Relaxed structures from a DFT study of octamethylcyclotetrasiloxane adsorbed on α-cristobalite SiO2(101) with 4.9 single silanols per nm²

They can include metastable forms and reference structures, such as a clean host or a free molecule. Learned potentials proposed many of the starting structures, and made any amorphous part.

A slab (C8H40O68Si36), relaxed in r2SCAN+rVV10 with the first 40 atoms held:
152
Lattice="12.8567 0 0 -2.0524 12.6918 0 0 0 32" pbc="T T F"
H 7.08 2.814 5
H 3.353 5.987 5
H -0.375 9.16 5
H 8.755 12.333 5
H 1.73 0.184 5.474
H 10.859 3.357 5.474
H 7.132 6.53 5.474
H 3.405 9.703 5.474
O 5.86 1.102 6.332
O 2.133 4.275 6.332
O 11.262 7.448 6.332
O 7.535 10.621 6.332
Si 6.589 2.542 6.355
Si 2.862 5.715 6.355
Si -0.866 8.888 6.355
Si 8.264 12.061 6.355
Si 2.254 0.294 6.843
O 9.267 0.518 6.773
Si 11.383 3.467 6.843
O 5.539 3.691 6.773
Si 7.656 6.64 6.843
O 1.812 6.864 6.773
Si 3.929 9.813 6.843
O 10.941 10.037 6.773
O 0 2.816 6.898
O 9.129 5.989 6.898
O 5.402 9.162 6.898
O 1.675 12.335 6.898
Si 5.232 0.017 7.345
O 2.383 1.84 7.29
Si 1.505 3.19 7.345
O 11.512 5.013 7.29
Si 10.634 6.363 7.345
O 7.785 8.186 7.29
Si 6.907 9.536 7.345
O 4.058 11.358 7.29
O 7.806 2.577 7.414
O 4.078 5.75 7.414
O 0.351 8.923 7.414
O 9.48 12.096 7.414
Si 5.374 4.893 7.846
Si 9.1 1.72 7.852
O 10.41 2.667 7.867
O 6.682 5.843 7.865
Si 1.653 8.066 7.851
O 2.954 9.022 7.863
Si 10.779 11.24 7.857
O -0.773 12.191 7.864
O 5.273 0.653 8.825
O 1.531 3.789 8.844
O 10.674 6.966 8.842
O 6.949 10.183 8.819
O 5.133 4.325 9.334
O 8.855 1.169 9.351
O 1.481 7.499 9.353
O 10.578 10.693 9.367
O 5.548 8.441 10.19
O 1.764 11.661 10.213
Si 4.607 0.382 10.263
O 0.104 2.12 10.298
Si 0.904 3.531 10.308
O 9.281 5.256 10.278
Si 10.05 6.681 10.3
Si 6.295 9.875 10.254
O 3.594 1.583 10.613
O 9.003 7.867 10.635
O 5.238 11.038 10.616
O -0.106 4.744 10.65
Si 5.674 4.495 10.847
Si 9.359 1.303 10.881
Si 1.973 7.706 10.883
Si 11.056 10.851 10.907
O 10.835 0.668 11.004
O 7.14 3.835 10.96
O 3.451 7.099 11.114
O -0.314 10.26 11.102
O 5.823 6.048 11.27
Si 5.005 7.436 11.348
O 2.079 9.271 11.275
O 5.769 0.359 11.389
Si 12.347 1.094 11.39
O 9.464 2.838 11.381
O 2.071 3.529 11.425
Si 8.651 4.238 11.37
O 11.21 6.706 11.425
O 7.46 9.891 11.375
Si 1.228 10.639 11.357
O -1.732 12.396 11.386
O 8.353 0.462 11.831
Si 3.412 2.696 11.782
O 4.653 3.729 11.831
Si -0.297 5.878 11.795
O 0.933 6.926 11.833
Si 8.766 9.012 11.753
O 10.045 9.995 11.837
Si 5.021 12.17 11.753
O 12.449 1.875 12.807
O 8.745 5.014 12.79
O 5.241 8.16 12.796
O 1.4 11.348 12.817
H 6.154 8.126 13.119
H 3.019 1.063 13.24
O 3.318 1.979 13.23
H 7.04 2.431 13.172
O 8.393 8.305 13.175
H 4.914 10.503 13.228
H 2.303 11.392 13.157
O 4.697 11.443 13.178
H 8.483 12.083 13.204
H -0.589 4.26 13.306
O -0.418 5.207 13.26
H 8.751 7.418 13.314
H 8.677 4.537 13.637
H 12.197 1.466 13.653
C 6.646 2.37 14.188
C 8.451 11.667 14.213
H 6.078 1.438 14.253
H 5.934 3.188 14.318
H 7.59 10.995 14.25
H 10.435 6.258 14.377
H 9.349 11.064 14.364
H 1.164 3.042 14.566
O 9.064 1.232 15.15
O 11.705 1.216 15.449
O 8.747 3.865 15.351
C 10.149 6.327 15.427
Si 10.337 0.283 15.5
Si 7.974 2.401 15.459
H 9.224 6.902 15.52
C 1.141 2.882 15.644
H 1.829 2.062 15.863
H 10.938 6.881 15.94
O 11.336 3.798 15.956
H 1.534 3.784 16.119
Si 9.961 4.646 16.163
Si 12.304 2.524 16.271
H 6.694 1.247 17.2
C 7.288 2.164 17.17
H 7.219 11.548 17.183
C 8.07 12.234 17.19
H 6.635 2.992 17.456
H 8.953 11.664 17.487
H 8.067 2.073 17.929
H 9.933 0.291 17.96
C 9.554 4.75 17.974
C 12.304 2.179 18.098
H 8.59 5.24 18.131
H 0.007 1.269 18.328
H 11.299 2.063 18.505
H 9.513 3.774 18.457
H 10.315 5.341 18.49
H -0.076 3.005 18.631

A slab (C8H40O68Si36), relaxed in r2SCAN+rVV10 with the first 40 atoms held:
152
Lattice="12.8567 0 0 -2.0524 12.6918 0 0 0 32" pbc="T T F"
H 7.08 2.814 5
H 3.353 5.987 5
H -0.375 9.16 5
H 8.755 12.333 5
H 1.73 0.184 5.474
H 10.859 3.357 5.474
H 7.132 6.53 5.474
H 3.405 9.703 5.474
O 5.86 1.102 6.332
O 2.133 4.275 6.332
O 11.262 7.448 6.332
O 7.535 10.621 6.332
Si 6.589 2.542 6.355
Si 2.862 5.715 6.355
Si -0.866 8.888 6.355
Si 8.264 12.061 6.355
Si 2.254 0.294 6.843
O 9.267 0.518 6.773
Si 11.383 3.467 6.843
O 5.539 3.691 6.773
Si 7.656 6.64 6.843
O 1.812 6.864 6.773
Si 3.929 9.813 6.843
O 10.941 10.037 6.773
O 0 2.816 6.898
O 9.129 5.989 6.898
O 5.402 9.162 6.898
O 1.675 12.335 6.898
Si 5.232 0.017 7.345
O 2.383 1.84 7.29
Si 1.505 3.19 7.345
O 11.512 5.013 7.29
Si 10.634 6.363 7.345
O 7.785 8.186 7.29
Si 6.907 9.536 7.345
O 4.058 11.358 7.29
O 7.806 2.577 7.414
O 4.078 5.75 7.414
O 0.351 8.923 7.414
O 9.48 12.096 7.414
Si 5.38 4.894 7.849
Si 9.103 1.719 7.852
O 10.408 2.671 7.865
O 6.681 5.85 7.863
Si 1.651 8.064 7.851
O 2.953 9.021 7.863
Si 10.779 11.236 7.851
O -0.775 12.192 7.865
O 5.245 0.65 8.83
O 1.499 3.818 8.834
O 10.67 7.015 8.816
O 6.941 10.179 8.822
O 5.206 4.326 9.35
O 1.469 7.479 9.346
O 10.582 10.647 9.343
O 8.883 1.156 9.35
O 9.273 5.29 10.207
O 5.477 8.509 10.217
Si 4.592 0.41 10.284
O 0.08 2.155 10.281
Si 0.871 3.57 10.302
Si 10.012 6.731 10.254
Si 6.271 9.92 10.26
O 1.748 11.689 10.265
O 3.585 1.619 10.637
O 8.955 7.906 10.595
O 5.257 11.125 10.605
O -0.135 4.775 10.685
Si 9.39 1.327 10.878
Si 5.704 4.542 10.875
Si 1.955 7.698 10.876
Si 11.062 10.831 10.878
O 10.854 0.675 11.052
O 7.178 3.93 11.11
O 3.425 7.079 11.123
O -0.319 10.225 11.107
O 2.079 9.265 11.238
O 9.533 2.883 11.297
O 5.822 6.108 11.259
O -1.692 12.392 11.278
O 5.765 0.413 11.398
Si 12.386 1.085 11.367
O 2.062 3.586 11.393
Si 8.727 4.282 11.36
O 11.167 6.777 11.38
Si 4.967 7.472 11.361
O 7.429 9.913 11.39
Si 1.221 10.626 11.375
Si 8.743 9.036 11.737
O 8.351 0.548 11.845
Si 3.4 2.761 11.776
O 4.662 3.769 11.828
Si -0.367 5.937 11.794
O 0.909 6.932 11.84
O 10.018 10.026 11.822
Si 5.029 12.241 11.758
O -0.241 1.805 12.793
O 8.945 5.01 12.806
O 5.183 8.174 12.822
O 1.371 11.262 12.861
H 9.849 4.977 13.153
O -0.753 5.348 13.249
H 6.092 8.147 13.153
O 8.407 8.31 13.159
H 4.948 10.575 13.246
H 2.26 11.476 13.168
O 4.715 11.508 13.178
O 3.301 2.147 13.266
H 8.718 7.402 13.259
H 2.585 4.935 13.441
H 2.632 1.494 13.487
H 12.517 1.377 13.658
H -1.075 11.843 13.698
H -0.166 4.797 13.794
H 10.663 3.066 14.139
H 2.238 6.444 14.273
C 2.712 5.466 14.383
H 3.782 5.632 14.53
H 10.482 11.124 14.661
C -1.346 11.491 14.695
H 5.151 1.722 14.768
H -0.69 10.646 14.914
C 10.633 3.223 15.219
O 0.529 3.925 15.338
H 10.321 4.252 15.41
O -0.161 1.338 15.523
H 9.871 2.558 15.63
O 2.412 0.757 15.845
C 5.152 1.546 15.844
Si 1.996 4.545 15.815
Si 0.903 0.14 15.944
H 5.504 0.527 16.024
Si 12.284 2.872 15.965
H 5.867 2.232 16.304
O 2.947 3.323 16.307
Si 3.468 1.798 16.557
H 1.002 6.457 17.022
C 1.74 5.686 17.258
H 2.677 6.192 17.503
H 10.324 11.825 17.708
C -1.525 12.246 17.665
C 12.273 3.001 17.819
H -0.826 11.46 17.96
H 11.935 3.99 18.134
H 0.409 2.841 18.245
H 1.407 5.158 18.153
H 11.598 2.26 18.253
H 0.59 0.35 18.407
C 3.477 1.508 18.396
H 3.734 0.474 18.637
H 2.511 1.728 18.855
H 4.218 2.154 18.873

A slab (C8H40O68Si36), relaxed in r2SCAN+rVV10 with the first 40 atoms held:
152
Lattice="12.8567 0 0 -2.0524 12.6918 0 0 0 32" pbc="T T F"
H 7.08 2.814 5
H 3.353 5.987 5
H -0.375 9.16 5
H 8.755 12.333 5
H 1.73 0.184 5.474
H 10.859 3.357 5.474
H 7.132 6.53 5.474
H 3.405 9.703 5.474
O 5.86 1.102 6.332
O 2.133 4.275 6.332
O 11.262 7.448 6.332
O 7.535 10.621 6.332
Si 6.589 2.542 6.355
Si 2.862 5.715 6.355
Si -0.866 8.888 6.355
Si 8.264 12.061 6.355
Si 2.254 0.294 6.843
O 9.267 0.518 6.773
Si 11.383 3.467 6.843
O 5.539 3.691 6.773
Si 7.656 6.64 6.843
O 1.812 6.864 6.773
Si 3.929 9.813 6.843
O 10.941 10.037 6.773
O 0 2.816 6.898
O 9.129 5.989 6.898
O 5.402 9.162 6.898
O 1.675 12.335 6.898
Si 5.232 0.017 7.345
O 2.383 1.84 7.29
Si 1.505 3.19 7.345
O 11.512 5.013 7.29
Si 10.634 6.363 7.345
O 7.785 8.186 7.29
Si 6.907 9.536 7.345
O 4.058 11.358 7.29
O 7.806 2.577 7.414
O 4.078 5.75 7.414
O 0.351 8.923 7.414
O 9.48 12.096 7.414
Si 5.38 4.894 7.849
Si 9.102 1.719 7.852
O 10.408 2.67 7.866
O 6.681 5.85 7.863
Si 1.651 8.064 7.852
O 2.953 9.02 7.863
Si 10.779 11.237 7.852
O -0.775 12.193 7.865
O 5.246 0.654 8.828
O 1.501 3.817 8.836
O 10.668 7.014 8.816
O 6.941 10.177 8.823
O 8.874 1.155 9.348
O 5.206 4.325 9.35
O 1.467 7.482 9.349
O 10.587 10.65 9.346
O 9.272 5.286 10.209
O 5.48 8.501 10.219
O 1.758 11.675 10.25
Si 4.594 0.402 10.279
O 0.078 2.152 10.274
Si 0.874 3.564 10.303
Si 10.012 6.728 10.255
Si 6.271 9.914 10.261
O 3.578 1.6 10.641
O 8.956 7.903 10.598
O 5.255 11.116 10.607
O -0.132 4.769 10.69
Si 9.387 1.321 10.874
Si 5.702 4.537 10.877
Si 1.953 7.693 10.88
Si 11.064 10.835 10.882
O 10.851 0.668 11.033
O 7.176 3.927 11.113
O 3.424 7.077 11.124
O -0.315 10.235 11.118
O 9.53 2.877 11.296
O 5.818 6.101 11.265
O 2.076 9.259 11.251
O -1.694 12.396 11.286
O 5.767 0.41 11.392
Si 12.379 1.086 11.362
O 2.063 3.573 11.396
Si 8.726 4.277 11.362
O 11.169 6.774 11.377
Si 4.966 7.467 11.363
O 7.43 9.91 11.392
Si 1.228 10.627 11.373
Si 8.745 9.034 11.738
O 8.353 0.538 11.845
Si 3.401 2.745 11.778
O 4.657 3.761 11.825
Si -0.369 5.931 11.797
O 0.909 6.924 11.844
O 10.02 10.025 11.822
Si 5.027 12.236 11.756
O -0.275 1.816 12.785
O 8.948 5.004 12.807
O 5.182 8.17 12.823
O 1.399 11.287 12.848
H 9.854 4.975 13.15
O -0.768 5.344 13.249
H 6.09 8.14 13.156
O 8.41 8.311 13.162
H 2.301 11.445 13.156
O 4.699 11.504 13.175
O 3.306 2.13 13.268
H 8.725 7.405 13.265
H 4.954 10.578 13.254
H 2.78 1.347 13.452
H 2.588 4.873 13.501
H 12.533 1.379 13.65
H -1.038 11.849 13.683
H -0.193 4.786 13.801
H 10.637 3.013 14.114
H 2.194 6.402 14.277
C 2.677 5.433 14.432
H 3.739 5.616 14.61
H 10.52 11.11 14.629
C -1.311 11.485 14.674
H 5.134 1.917 14.835
H -0.649 10.643 14.889
C 10.588 3.145 15.197
O 0.461 3.923 15.354
H 10.238 4.159 15.406
O -0.15 1.319 15.51
H 9.843 2.447 15.584
Si 0.914 0.124 15.937
O 2.425 0.741 15.87
C 5.127 1.658 15.893
Si 1.919 4.542 15.86
H 5.503 0.637 15.998
Si 12.24 2.834 15.96
H 5.821 2.321 16.416
O 2.844 3.32 16.399
Si 3.432 1.813 16.607
H 0.896 6.471 17.012
C 1.625 5.703 17.28
H 2.555 6.209 17.55
C -1.542 12.21 17.645
H 10.313 11.776 17.665
C 12.203 2.948 17.815
H -0.837 11.433 17.95
H 11.836 3.927 18.131
H 11.539 2.19 18.235
H 1.262 5.183 18.168
H 0.337 2.81 18.253
H 0.546 0.31 18.395
C 3.455 1.477 18.438
H 3.762 0.451 18.65
H 2.478 1.635 18.9
H 4.163 2.145 18.935

A slab (C8H40O68Si36), relaxed in r2SCAN+rVV10 with the first 40 atoms held:
152
Lattice="12.8567 0 0 -2.0524 12.6918 0 0 0 32" pbc="T T F"
H 7.08 2.814 5
H 3.353 5.987 5
H -0.375 9.16 5
H 8.755 12.333 5
H 1.73 0.184 5.474
H 10.859 3.357 5.474
H 7.132 6.53 5.474
H 3.405 9.703 5.474
O 5.86 1.102 6.332
O 2.133 4.275 6.332
O 11.262 7.448 6.332
O 7.535 10.621 6.332
Si 6.589 2.542 6.355
Si 2.862 5.715 6.355
Si -0.866 8.888 6.355
Si 8.264 12.061 6.355
Si 2.254 0.294 6.843
O 9.267 0.518 6.773
Si 11.383 3.467 6.843
O 5.539 3.691 6.773
Si 7.656 6.64 6.843
O 1.812 6.864 6.773
Si 3.929 9.813 6.843
O 10.941 10.037 6.773
O 0 2.816 6.898
O 9.129 5.989 6.898
O 5.402 9.162 6.898
O 1.675 12.335 6.898
Si 5.232 0.017 7.345
O 2.383 1.84 7.29
Si 1.505 3.19 7.345
O 11.512 5.013 7.29
Si 10.634 6.363 7.345
O 7.785 8.186 7.29
Si 6.907 9.536 7.345
O 4.058 11.358 7.29
O 7.806 2.577 7.414
O 4.078 5.75 7.414
O 0.351 8.923 7.414
O 9.48 12.096 7.414
Si 9.106 1.721 7.85
O 10.409 2.675 7.864
Si 5.378 4.892 7.851
O 6.679 5.849 7.863
Si 1.65 8.063 7.852
O 2.952 9.02 7.864
Si 10.78 11.238 7.856
O -0.775 12.193 7.863
O 5.242 0.654 8.827
O 1.515 3.826 8.827
O 10.666 7.011 8.818
O 6.913 10.171 8.83
O 8.914 1.158 9.35
O 5.192 4.307 9.345
O 1.457 7.477 9.345
O 10.592 10.675 9.361
O 9.177 5.362 10.217
Si 9.973 6.772 10.248
O 1.707 11.703 10.243
Si 4.554 0.423 10.264
O 0.063 2.173 10.265
Si 0.845 3.593 10.271
O 5.431 8.545 10.263
Si 6.239 9.948 10.277
O 3.549 1.643 10.594
O -0.177 4.801 10.598
O 8.958 7.988 10.557
O 5.247 11.176 10.616
Si 9.379 1.388 10.884
Si 5.659 4.537 10.879
Si 1.92 7.694 10.883
Si 11.044 10.875 10.906
O 10.842 0.764 11.14
O 7.131 3.933 11.145
O 3.388 7.084 11.145
O 5.777 6.108 11.226
O 2.038 9.265 11.232
O -0.339 10.274 11.165
O 9.514 2.954 11.255
O -1.704 12.439 11.297
O 5.704 0.435 11.402
Si 12.388 1.134 11.397
O 2.008 3.63 11.394
Si 8.675 4.327 11.367
O 11.121 6.784 11.387
Si 4.932 7.474 11.383
O 7.401 9.951 11.406
Si 1.214 10.643 11.376
Si 3.33 2.766 11.746
Si -0.411 5.924 11.745
Si 8.723 9.075 11.737
O 8.298 0.635 11.82
O 4.604 3.76 11.827
O 0.859 6.92 11.829
O 9.986 10.079 11.838
Si 4.997 12.305 11.753
O 8.91 5.034 12.821
O 1.475 11.3 12.845
O -0.256 1.821 12.862
O 5.158 8.11 12.863
O 8.377 8.289 13.122
O 2.996 2.061 13.171
H 9.812 4.978 13.167
O -0.769 5.203 13.161
H 8.684 7.378 13.205
H 6.065 8.07 13.194
H 2.385 11.247 13.17
O 4.659 11.62 13.191
H 0.614 1.688 13.265
H -0.374 4.342 13.338
H 3.395 1.209 13.371
H 7.895 11.806 13.383
H 5.208 10.896 13.505
H 11.242 8.141 13.746
H -0.563 9.55 13.862
H 10.875 0.346 14.222
C 8.004 12.323 14.34
C -0.988 8.719 14.428
H 9.141 0.202 14.515
H 0.125 12.209 14.689
H -0.165 8.078 14.755
H -1.588 12.583 14.854
H 6.761 9.359 15.03
O 9.695 10.306 15.305
C -0.614 12.678 15.344
H 1.679 1.049 15.439
Si 8.339 11.121 15.705
H 11.827 1.844 15.919
Si 10.896 9.35 15.872
C 6.92 9.947 15.937
H 5.998 10.485 16.174
H 9.487 7.373 16.322
H 7.111 9.245 16.751
O -0.98 10.258 16.819
C 11.435 1.952 16.933
H 10.402 2.299 16.854
C 10.183 7.983 16.904
Si -0.651 11.849 17.013
O 8.571 11.908 17.118
H 10.966 7.327 17.289
H 1.768 11.537 17.349
H 12.013 2.732 17.434
H 9.639 8.389 17.76
Si 11.534 0.348 17.872
C 0.956 12 17.914
O -1.818 12.544 17.923
H 3.268 0.354 18.089
H 0.897 11.501 18.884
C 10.922 0.511 19.609
H 9.88 0.833 19.633
H 8.938 12.245 20.128
H 11.514 1.238 20.169

The free adsorbate (C8H24O4Si4), relaxed in r2SCAN+rVV10:
40
C8H24O4Si4
C 0.007 3.844 -0.879
Si -0.109 2.25 0.053
C -0.495 2.516 1.852
O 1.32 1.474 -0.085
Si 2.208 0.133 0.187
C 3.874 0.38 -0.58
C 2.315 -0.173 2.019
O 1.506 -1.15 -0.534
Si 0.217 -2.144 -0.65
C -0.055 -2.991 0.984
C 0.538 -3.348 -2.015
O -1.111 -1.279 -1.037
Si -2.119 -0.054 -0.653
C -3.407 0.066 -1.974
C -2.856 -0.369 1.025
O -1.291 1.352 -0.625
H 0.796 4.481 -0.474
H 0.236 3.656 -1.93
H -0.932 4.398 -0.833
H 0.273 3.125 2.334
H -0.552 1.569 2.393
H -1.454 3.025 1.978
H 4.386 1.241 -0.146
H 4.508 -0.498 -0.438
H 3.776 0.554 -1.653
H 2.789 0.667 2.532
H 2.895 -1.072 2.237
H 1.323 -0.308 2.457
H -0.914 -3.664 0.94
H -0.243 -2.269 1.782
H 0.818 -3.58 1.273
H 0.692 -2.822 -2.96
H -0.303 -4.031 -2.146
H 1.43 -3.945 -1.815
H -3.981 -0.859 -2.053
H -4.106 0.881 -1.773
H -2.942 0.255 -2.944
H -2.081 -0.44 1.792
H -3.418 -1.306 1.039
H -3.535 0.435 1.317
